Relaxed surfaces of Sc8B8N3Cl (P3m1)

Miller indices refer to the conventional cell with roughly a = 3.2 Å, c = 25.7 Å. A slab's termination, or an adsorbate's site, needn't be the most stable one. Unless it was free, the lattice is the bulk crystal's, which may come from another functional.

A (0001) slab (8 B, 1 Cl, 3 N and 8 Sc atoms, net moment 1.1 μB), relaxed in r2SCAN with the first 12 atoms held:
20
Lattice="3.1717 0 0 -1.5859 2.7468 0 0 0 38.5505" pbc="T T F"
Sc 0 0 12.831
B 1.586 0.916 14.596
B 0 1.831 14.594
Sc 0 0 16.341
B 1.586 0.916 18.114
B 0 1.831 18.112
Sc 0 0 19.873
B 1.586 0.916 21.598
B 0 1.831 21.633
Sc 0 0 23.446
N 1.586 0.916 24.699
Sc 0 1.831 26.01
Cl 0 1.831 7.636
Sc 0 0 9.371
B 1.586 0.916 11.034
B 0 1.831 11.075
N 0 0 27.331
Sc 1.586 0.916 28.554
N 0 1.831 29.985
Sc 0 0 31.098

A (10-13) slab (32 B, 4 Cl, 12 N and 32 Sc atoms, net moment 1.2 μB), relaxed in r2SCAN with the first 37 atoms held:
80
Lattice="3.1717 0 0 1.5859 27.0209 0 0 0 28.3836" pbc="T T F"
Sc 1.586 9.128 11.878
B 1.586 3.543 12.013
Sc 1.586 15.53 12.006
B 3.172 7.171 12.213
Sc 3.172 1.583 12.347
N 3.172 14.003 12.478
Sc 3.172 20.658 12.686
B 3.172 26.649 12.682
Sc 1.586 12.53 12.968
B 1.586 6.894 13.086
N 1.586 19.285 13.208
B 3.172 10.524 13.287
Sc 3.172 4.926 13.417
B 1.586 26.333 13.542
Sc 3.172 17.688 13.658
B 1.586 2.983 13.756
Sc 3.172 24.518 13.922
B 1.586 10.212 14.148
N 1.586 16.217 14.149
Cl 1.586 22.362 14.194
Sc 3.172 8.29 14.494
B 3.172 2.705 14.629
Sc 3.172 14.692 14.622
B 1.586 6.333 14.829
Sc 1.586 0.746 14.963
N 1.586 13.165 15.094
Sc 1.586 19.82 15.302
B 1.586 25.811 15.298
Sc 3.172 11.692 15.584
B 3.172 6.056 15.702
N 3.172 18.447 15.824
B 1.586 9.686 15.903
Sc 1.586 4.089 16.033
B 3.172 25.495 16.158
Sc 1.586 16.85 16.274
B 3.172 2.145 16.372
Sc 1.586 23.68 16.538
Cl 1.586 24.239 6.733
Sc 3.172 22.246 7.418
B 1.586 0.895 7.831
N 1.586 20.996 7.919
B 3.172 0.794 8.267
Sc 3.172 19.341 8.509
Sc 3.172 25.797 8.66
B 1.586 4.555 8.934
N 1.586 17.921 8.921
B 3.172 4.423 9.366
Sc 3.172 16.39 9.455
Sc 1.586 2.321 9.716
N 1.586 14.863 9.894
B 3.172 0.34 10.059
Sc 1.586 21.558 10.05
Sc 3.172 13.404 10.343
N 3.172 20.134 10.53
B 1.586 0.078 10.919
Sc 1.586 5.86 10.886
B 1.586 11.435 10.896
Sc 1.586 18.562 11.058
B 3.172 3.823 11.161
Sc 1.586 25.3 11.289
B 3.172 11.061 11.485
N 3.172 17.055 11.511
Cl 3.172 23.172 11.581
B 3.172 9.415 16.728
N 3.172 15.375 16.739
Sc 1.586 7.443 17.054
Cl 3.172 21.636 17.086
B 1.586 1.843 17.181
Sc 1.586 13.856 17.173
B 3.172 5.499 17.454
Sc 1.586 26.979 17.476
N 3.172 12.332 17.699
Sc 1.586 10.888 18.133
B 1.586 5.234 18.299
B 3.172 8.898 18.455
Sc 3.172 3.203 18.581
B 1.586 8.554 19.14
Sc 3.172 6.851 19.733
B 1.586 4.705 20.104
B 3.172 4.587 20.514

A (10-12) slab (32 B, 4 Cl, 12 N and 32 Sc atoms, net moment 3 μB), relaxed in r2SCAN with the first 37 atoms held:
80
Lattice="3.1717 0 0 0 26.3136 0 0 0 28.0109" pbc="T T F"
B 0 7.746 11.606
Sc 0 25.177 11.582
B 1.586 4.116 11.768
Sc 1.586 13.154 11.824
Sc 0 18.354 11.998
Cl 1.586 23.059 12.067
Sc 0 2.199 12.295
B 0 11.189 12.341
B 1.586 7.557 12.502
N 1.586 16.94 12.633
B 1.586 0.287 12.823
Sc 0 5.632 13.027
B 1.586 10.965 13.23
Sc 0 15.47 13.255
Sc 1.586 20.64 13.422
B 1.586 3.732 13.558
B 0 0.058 13.71
Sc 0 9.086 13.765
N 1.586 13.997 13.877
N 0 19.325 14.078
B 1.586 7.172 14.292
Sc 1.586 24.603 14.269
B 0 3.543 14.454
Sc 0 12.58 14.511
Sc 1.586 17.781 14.685
Cl 0 22.486 14.753
Sc 1.586 1.626 14.981
B 1.586 10.616 15.028
B 0 6.983 15.188
N 0 16.366 15.319
B 0 26.027 15.509
Sc 1.586 5.059 15.714
B 0 10.391 15.916
Sc 1.586 14.896 15.941
Sc 0 20.066 16.109
B 0 3.159 16.244
B 1.586 25.798 16.396
B 1.586 1.225 7.833
Sc 1.586 21.41 7.896
B 0 1.133 8.306
B 1.586 4.844 8.594
N 0 20.283 8.624
Cl 0 23.496 8.864
B 0 4.76 9.047
Sc 1.586 25.616 8.956
Sc 1.586 18.786 9.395
Sc 1.586 2.728 9.625
B 1.586 11.565 10.014
N 0 17.46 9.974
B 0 0.815 10.154
Sc 1.586 6.299 10.423
B 0 11.476 10.452
Sc 1.586 15.998 10.657
Sc 0 21.178 10.651
B 0 4.332 10.898
B 1.586 0.615 11.041
Sc 1.586 9.522 11.125
N 0 14.614 11.281
N 1.586 19.854 11.325
Sc 1.586 8.511 16.461
N 0 13.471 16.584
N 1.586 18.747 16.684
B 0 6.602 16.989
Sc 0 24.074 16.98
B 1.586 2.932 17.073
Sc 1.586 12.012 17.148
Sc 0 17.2 17.318
Sc 0 1.101 17.564
B 0 10.112 17.69
Cl 1.586 22.074 17.71
B 1.586 6.405 17.86
N 1.586 15.805 17.976
Sc 0 4.422 18.335
B 1.586 9.875 18.525
Sc 0 14.353 18.55
Sc 0 8.076 19.099
N 1.586 12.866 19.253
B 1.586 6.034 19.712
Sc 0 11.509 19.689
B 0 5.949 20.142

A (10-11) slab (32 B, 4 Cl, 12 N and 32 Sc atoms, net moment 3.3 μB), relaxed in r2SCAN with the first 43 atoms held:
80
Lattice="3.1717 0 0 1.5859 25.8799 0 0 0 28.9595" pbc="T T F"
B 1.586 8.169 11.839
Sc 3.172 16.118 11.767
Sc 1.586 25.307 11.827
Sc 3.172 2.819 12.189
B 1.586 11.634 12.209
N 3.172 20.038 12.185
N 1.586 14.718 12.538
Cl 3.172 23.251 12.528
Sc 3.172 6.31 12.562
B 1.586 0.972 12.913
Sc 3.172 9.822 12.936
Sc 1.586 18.565 12.949
B 1.586 4.475 13.286
Sc 3.172 13.374 13.316
B 1.586 7.973 13.66
N 3.172 17.224 13.726
B 3.172 0.837 13.819
B 1.586 11.474 14.034
Sc 3.172 20.985 14.128
B 3.172 4.38 14.197
Sc 1.586 15.826 14.498
B 3.172 7.878 14.571
Sc 3.172 25.016 14.558
Sc 1.586 2.528 14.92
B 3.172 11.343 14.94
N 1.586 19.746 14.917
Sc 1.586 6.018 15.293
N 3.172 14.426 15.269
Cl 1.586 22.96 15.26
B 3.172 0.681 15.644
Sc 1.586 9.53 15.668
Sc 3.172 18.273 15.68
B 3.172 4.183 16.018
Sc 1.586 13.082 16.047
B 3.172 7.681 16.391
N 1.586 16.932 16.458
B 1.586 0.545 16.55
B 3.172 11.182 16.765
B 1.586 4.088 16.928
Sc 1.586 20.694 16.859
Sc 3.172 15.535 17.229
B 1.586 7.586 17.302
Sc 1.586 24.724 17.289
B 1.586 1.423 7.847
B 3.172 1.374 8.327
B 1.586 5.124 8.258
Sc 3.172 21.248 8.581
B 3.172 5.081 8.703
Sc 3.172 25.505 9.161
N 1.586 20.191 9.419
Cl 1.586 23.405 9.358
Sc 1.586 3.101 9.478
Sc 1.586 6.843 9.879
B 3.172 1.236 10.201
Sc 3.172 18.804 10.326
B 3.172 4.817 10.578
N 1.586 17.504 11.007
B 1.586 1.124 11.105
B 3.172 8.14 11.103
Sc 1.586 21.282 11.351
B 1.586 4.706 11.457
B 3.172 11.703 11.678
Sc 3.172 2.282 17.552
B 1.586 11.074 17.638
N 3.172 19.441 17.567
Sc 3.172 5.761 18.049
N 1.586 14.182 18.022
Cl 3.172 22.825 18.241
Sc 3.172 9.292 18.328
Sc 1.586 17.966 18.36
Sc 3.172 12.787 18.728
B 1.586 7.453 19.124
N 3.172 16.646 19.162
B 1.586 10.945 19.476
B 3.172 7.535 19.899
Sc 1.586 15.258 19.882
B 3.172 10.788 20.31
N 3.172 13.846 20.744
Sc 1.586 8.95 21.027
Sc 1.586 12.542 21.316

A (01-13) slab (32 B, 4 Cl, 12 N and 32 Sc atoms, net moment 3.2 μB), relaxed in r2SCAN with the first 49 atoms held:
80
Lattice="3.1717 0 0 -1.5859 27.0209 0 0 0 30.3142" pbc="T T F"
B 0 1.024 11.814
Sc 0 6.602 11.951
B 1.586 8.567 12.283
Sc 0 16.926 12.491
Sc 1.586 19.642 12.582
B 1.586 1.267 12.698
Sc 0 22.333 12.682
Cl 1.586 24.596 12.919
Sc 0 3.259 13.022
B 0 8.848 13.154
B 1.586 5.217 13.356
Sc 1.586 10.803 13.49
B 0 12.758 13.825
N 1.586 15.958 13.762
N 0 18.73 13.836
N 1.586 21.519 13.904
Sc 0 0.01 14.062
B 0 5.498 14.227
B 1.586 1.862 14.43
Sc 1.586 7.439 14.567
B 1.586 13.004 14.708
B 0 9.405 14.899
Sc 0 15.043 15.016
Sc 1.586 17.764 15.106
Sc 0 20.48 15.198
B 0 2.104 15.314
Sc 1.586 23.171 15.298
Cl 0 25.434 15.535
Sc 1.586 4.096 15.637
B 1.586 9.686 15.77
B 0 6.054 15.972
Sc 0 11.641 16.106
B 1.586 13.596 16.441
N 0 16.795 16.378
N 1.586 19.568 16.452
N 0 22.356 16.52
Sc 1.586 0.848 16.678
B 1.586 6.335 16.843
B 0 2.699 17.046
Sc 0 8.277 17.183
B 0 13.842 17.324
B 1.586 10.242 17.515
Sc 1.586 15.881 17.632
Sc 0 18.602 17.722
Sc 1.586 21.318 17.814
B 1.586 2.942 17.93
Sc 0 4.934 18.253
B 0 10.524 18.386
B 1.586 6.892 18.588
Cl 1.586 22.48 7.175
Sc 0 20.448 7.521
Sc 1.586 25.691 8.62
N 1.586 19.718 8.659
B 1.586 0.137 9.354
Sc 1.586 21.495 9.988
Cl 0 23.789 9.999
B 0 0.444 10.121
Sc 0 18.798 10.059
Sc 1.586 2.485 10.345
B 0 4.25 10.932
N 1.586 17.892 11.224
N 0 20.656 11.242
Sc 0 26.181 11.441
B 1.586 4.613 11.611
Sc 1.586 12.49 18.65
B 0 14.427 19.047
N 1.586 17.679 18.991
N 0 20.404 19.048
B 0 7.273 19.269
Sc 1.586 9.1 19.832
B 1.586 14.636 19.906
B 0 11.107 20.13
Sc 0 16.693 20.165
Sc 1.586 19.417 20.279
B 1.586 11.481 20.785
Sc 0 13.268 21.351
B 1.586 15.28 21.647
N 0 18.466 21.579
B 0 15.615 22.32
Sc 1.586 17.485 22.698

A (10-10) slab (32 B, 4 Cl, 12 N and 32 Sc atoms, net moment 4.6 μB), relaxed in r2SCAN with the first 51 atoms held:
80
Lattice="3.1717 0 0 0 25.7337 0 0 0 30.4653" pbc="T T F"
Sc 0 0.01 12.028
Sc 0 3.422 12.028
Sc 0 6.932 12.028
N 0 17.908 12.028
Sc 0 21.691 12.028
B 1.586 1.662 12.944
B 1.586 5.184 12.944
B 1.586 8.702 12.944
B 1.586 12.223 12.944
Sc 1.586 16.6 12.944
N 1.586 20.543 12.944
Cl 1.586 23.774 12.944
B 0 1.623 13.859
B 0 5.186 13.859
B 0 8.704 13.859
B 0 12.189 13.859
N 0 15.29 13.859
Sc 0 19.159 13.859
Sc 1.586 0.01 14.775
Sc 1.586 3.422 14.775
Sc 1.586 6.932 14.775
Sc 1.586 10.464 14.775
Sc 1.586 14.036 14.775
N 1.586 17.908 14.775
Sc 1.586 21.691 14.775
B 0 1.662 15.69
B 0 5.184 15.69
B 0 8.702 15.69
B 0 12.223 15.69
Sc 0 16.6 15.69
N 0 20.543 15.69
Cl 0 23.774 15.69
B 1.586 1.623 16.606
B 1.586 5.186 16.606
B 1.586 8.704 16.606
B 1.586 12.189 16.606
N 1.586 15.29 16.606
Sc 1.586 19.159 16.606
Sc 0 0.01 17.522
Sc 0 3.422 17.522
Sc 0 6.932 17.522
Sc 0 10.464 17.522
Sc 0 14.036 17.522
N 0 17.908 17.522
Sc 0 21.691 17.522
B 1.586 5.184 18.437
B 1.586 8.702 18.437
B 1.586 12.223 18.437
Sc 1.586 16.6 18.437
N 1.586 20.543 18.437
Cl 1.586 23.774 18.437
B 1.586 1.785 7.808
B 0 1.753 8.308
Sc 1.586 0.074 9.264
Sc 1.586 3.611 9.301
Sc 1.586 21.438 9.266
Cl 0 23.71 9.735
B 0 1.686 10.208
N 0 20.459 10.195
B 0 5.066 10.389
B 1.586 1.654 11.115
B 1.586 5.19 11.131
Sc 1.586 19.131 11.221
B 0 5.333 19.204
B 0 8.67 19.323
B 0 12.2 19.316
Sc 0 19.152 19.319
N 0 15.329 19.369
Sc 1.586 10.491 20.184
Sc 1.586 14.018 20.22
Sc 1.586 6.891 20.293
N 1.586 17.893 20.251
Sc 0 16.6 21.105
B 0 8.737 21.16
B 0 12.258 21.154
B 1.586 8.901 21.921
B 1.586 12.186 21.999
N 1.586 15.272 22.112
Sc 0 14.038 22.819
Sc 0 10.427 22.9
